Relaxed surfaces of BiIn2GaS6 (P21/m)

Miller indices refer to the conventional cell with roughly a = 11.4 Å, b = 3.8 Å, c = 12.5 Å, beta = 116.7°. A slab's termination, or an adsorbate's site, needn't be the most stable one. Unless it was free, the lattice is the bulk crystal's, which may come from another functional.

A (010) slab (4 Bi, 4 Ga, 8 In and 24 S atoms), relaxed in r2SCAN+rVV10 with the first 20 atoms held:
40
Lattice="11.1859 0 0 -5.5407 10.9621 0 0 0 20.1598" pbc="T T F"
S 6.753 0.842 9.13
S 1.938 1.434 9.13
In 3.057 3.905 9.13
Bi -1.103 4.253 9.13
S 7.418 4.341 9.13
S 4.186 6.235 9.13
S 1.063 8.041 9.13
In -1.617 8.511 9.13
S -4.202 8.554 9.13
Ga 2.438 9.93 9.13
Ga 3.207 1.032 11.03
S 9.847 2.409 11.03
In 7.262 2.451 11.03
S 4.582 2.921 11.03
S 1.459 4.727 11.03
S -1.773 6.621 11.03
Bi 6.748 6.709 11.03
In 2.588 7.057 11.03
S 3.707 9.528 11.03
S -1.108 10.12 11.03
S 9.575 2.705 6.987
S 4.746 2.846 6.952
S 3.405 9.347 7.118
S -1.309 9.974 7.077
S 1.626 4.772 7.181
In 7.209 2.464 7.329
S -1.676 6.564 7.385
In 2.553 7.039 7.383
Bi 7.022 6.562 7.485
Ga 3.737 0.979 7.729
Ga 1.908 9.983 12.431
Bi -1.377 4.4 12.675
In 3.092 3.923 12.777
S 7.321 4.398 12.775
In -1.564 8.498 12.831
S 2.241 1.615 13.041
S 4.019 6.19 12.979
S 6.954 0.989 13.083
S 0.899 8.117 13.208
S -3.93 8.258 13.173

A (010) slab with H added as an adsorbate (4 Bi, 4 Ga, 1 H, 8 In and 24 S atoms, net moment 1 μB), relaxed in r2SCAN+rVV10 with the first 20 atoms held:
41
Lattice="11.1859 0 0 -5.5407 10.9621 0 0 0 20.1598" pbc="T T F"
S 9.575 2.705 5.737
S 4.746 2.846 5.702
S -1.309 9.974 5.827
S 1.626 4.772 5.931
S 3.405 9.347 5.868
In 7.209 2.464 6.079
S -1.676 6.564 6.135
In 2.553 7.039 6.133
Bi 7.022 6.562 6.235
Ga 3.737 0.979 6.479
S 6.753 0.842 7.88
S 1.938 1.434 7.88
In 3.057 3.905 7.88
Bi -1.103 4.253 7.88
S 7.418 4.341 7.88
S 4.186 6.235 7.88
S 1.063 8.041 7.88
In -1.617 8.511 7.88
S -4.202 8.554 7.88
Ga 2.438 9.93 7.88
S 4.675 2.931 9.617
S -1.81 6.569 9.742
S 1.404 4.738 9.804
In 2.627 6.994 9.796
Ga 3.18 1.172 9.9
S 9.767 2.337 9.9
In 7.235 2.486 9.861
S -1.095 10.161 9.927
S 3.139 9.581 10.064
Bi 6.714 6.592 10.255
Ga 1.086 9.888 11.052
In 3.176 4.004 11.437
In -1.689 8.236 11.61
S 7.297 4.322 11.721
S 4.025 6.241 11.811
Bi -1.352 3.969 11.858
S 6.874 0.966 12.029
S 2.439 1.716 11.955
H 5.558 1.226 12.207
S -3.992 8.203 12.214
S 0.619 8.14 12.34

A (010) slab (4 Bi, 4 Ga, 8 In and 24 S atoms), relaxed in r2SCAN+rVV10 with the first 20 atoms held:
40
Lattice="11.1859 0 0 -5.5407 10.9621 0 0 0 20.1598" pbc="T T F"
S 9.575 2.705 5.737
S 4.746 2.846 5.702
S -1.309 9.974 5.827
S 1.626 4.772 5.931
S 3.405 9.347 5.868
In 7.209 2.464 6.079
S -1.676 6.564 6.135
In 2.553 7.039 6.133
Bi 7.022 6.562 6.235
Ga 3.737 0.979 6.479
S 6.753 0.842 7.88
S 1.938 1.434 7.88
In 3.057 3.905 7.88
Bi -1.103 4.253 7.88
S 7.418 4.341 7.88
S 4.186 6.235 7.88
S 1.063 8.041 7.88
In -1.617 8.511 7.88
S -4.202 8.554 7.88
Ga 2.438 9.93 7.88
S 4.655 2.881 9.601
In 2.601 7.012 9.802
S -1.15 10.135 9.846
Ga 3.128 1.111 9.903
S 1.399 4.766 9.86
S -1.794 6.387 9.902
In 7.198 2.288 10.021
S 9.762 2.451 9.965
S 3.342 9.527 9.993
Bi 6.573 6.537 10.425
Ga 1.49 9.94 11.279
In 3.208 3.927 11.425
Bi -1.388 4.418 11.579
In -1.611 8.371 11.563
S 7.229 4.31 11.777
S 4.078 6.197 11.806
S 2.303 1.705 11.908
S 6.727 0.953 12.058
S 0.758 8.027 12.148
S -3.867 8.118 12.34

A (010) slab (4 Bi, 4 Ga, 8 In and 24 S atoms), relaxed in HSE06+D4 with the first 20 atoms held:
40
Lattice="11.1859 0 0 -5.5407 10.9621 0 0 0 20.1598" pbc="T T F"
S 9.575 2.705 5.737
S 4.746 2.846 5.702
S -1.309 9.974 5.827
S 1.626 4.772 5.931
S 3.405 9.347 5.868
In 7.209 2.464 6.079
S -1.676 6.564 6.135
In 2.553 7.039 6.133
Bi 7.022 6.562 6.235
Ga 3.737 0.979 6.479
S 6.753 0.842 7.88
S 1.938 1.434 7.88
In 3.057 3.905 7.88
Bi -1.103 4.253 7.88
S 7.418 4.341 7.88
S 4.186 6.235 7.88
S 1.063 8.041 7.88
In -1.617 8.511 7.88
S -4.202 8.554 7.88
Ga 2.438 9.93 7.88
S 4.656 2.881 9.561
S 1.398 4.776 9.835
In 2.603 7.008 9.77
S -1.132 10.123 9.831
Ga 3.145 1.112 9.879
S 9.755 2.464 9.94
S -1.81 6.374 9.866
In 7.2 2.282 9.995
S 3.288 9.519 9.997
Bi 6.561 6.517 10.351
Ga 1.388 9.946 11.219
In 3.215 3.932 11.381
Bi -1.404 4.428 11.535
In -1.65 8.354 11.525
S 7.232 4.318 11.718
S 4.087 6.189 11.745
S 2.327 1.721 11.879
S 6.692 0.973 12.01
S 0.693 8.041 12.143
S -3.913 8.119 12.24

A (010) slab with H added as an adsorbate (4 Bi, 4 Ga, 1 H, 8 In and 24 S atoms, net moment 1 μB), relaxed in HSE06+D4 with the first 20 atoms held:
41
Lattice="11.1859 0 0 -5.5407 10.9621 0 0 0 20.1598" pbc="T T F"
S 9.575 2.705 5.737
S 4.746 2.846 5.702
S -1.309 9.974 5.827
S 1.626 4.772 5.931
S 3.405 9.347 5.868
In 7.209 2.464 6.079
S -1.676 6.564 6.135
In 2.553 7.039 6.133
Bi 7.022 6.562 6.235
Ga 3.737 0.979 6.479
S 6.753 0.842 7.88
S 1.938 1.434 7.88
In 3.057 3.905 7.88
Bi -1.103 4.253 7.88
S 7.418 4.341 7.88
S 4.186 6.235 7.88
S 1.063 8.041 7.88
In -1.617 8.511 7.88
S -4.202 8.554 7.88
Ga 2.438 9.93 7.88
S 4.676 2.933 9.58
S -1.819 6.572 9.709
In 7.229 2.482 9.837
S 1.405 4.738 9.776
In 2.633 6.986 9.768
Ga 3.184 1.175 9.87
S 9.753 2.332 9.852
S -1.096 10.161 9.892
S 3.124 9.57 10.056
Bi 6.728 6.592 10.181
Ga 1.067 9.886 11.019
In 3.18 4.008 11.401
In -1.705 8.247 11.566
S 7.322 4.328 11.655
Bi -1.349 3.952 11.801
S 4.02 6.234 11.761
S 2.472 1.729 11.927
S 6.838 0.977 11.981
H 5.523 1.237 12.14
S -4.013 8.225 12.11
S 0.578 8.154 12.318
